Relaxed surfaces of SiTe2 (Ibam)

Miller indices refer to the conventional cell with roughly a = 10.7 Å, b = 6.8 Å, c = 6.3 Å. A slab's termination, or an adsorbate's site, needn't be the most stable one. Unless it was free, the lattice is the bulk crystal's, which may come from another functional.

A (310) slab (10 Si and 20 Te atoms), relaxed in r2SCAN:
30
Lattice="6.4942 0 0 3.2471 11.6748 0 0 0 29.7028" pbc="T T F"
Te 3.25 5.904 7.111
Te 6.496 8.342 8.374
Si 4.873 6.507 8.932
Si 8.12 6.507 8.932
Te 6.497 4.627 9.41
Te 6.494 0.352 10.095
Te 3.249 7.207 10.739
Te 3.248 2.947 11.237
Si 1.623 1.118 11.857
Si 4.872 1.118 11.858
Te 6.494 10.946 12.436
Te 6.494 6.754 13.076
Te 6.495 1.923 13.62
Te 3.247 9.391 14.348
Si 4.869 7.521 14.851
Si 8.119 7.521 14.852
Te 3.247 5.652 15.354
Te 3.247 1.444 16.083
Te 6.494 8.288 16.627
Te 6.494 4.096 17.267
Si 1.624 2.25 17.845
Si 4.869 2.25 17.845
Te 6.494 0.42 18.465
Te 3.245 7.835 18.964
Te 3.247 3.015 19.608
Te 6.492 10.415 20.293
Si 4.868 8.536 20.77
Si 8.115 8.536 20.77
Te 6.492 6.7 21.329
Te 3.245 9.138 22.592
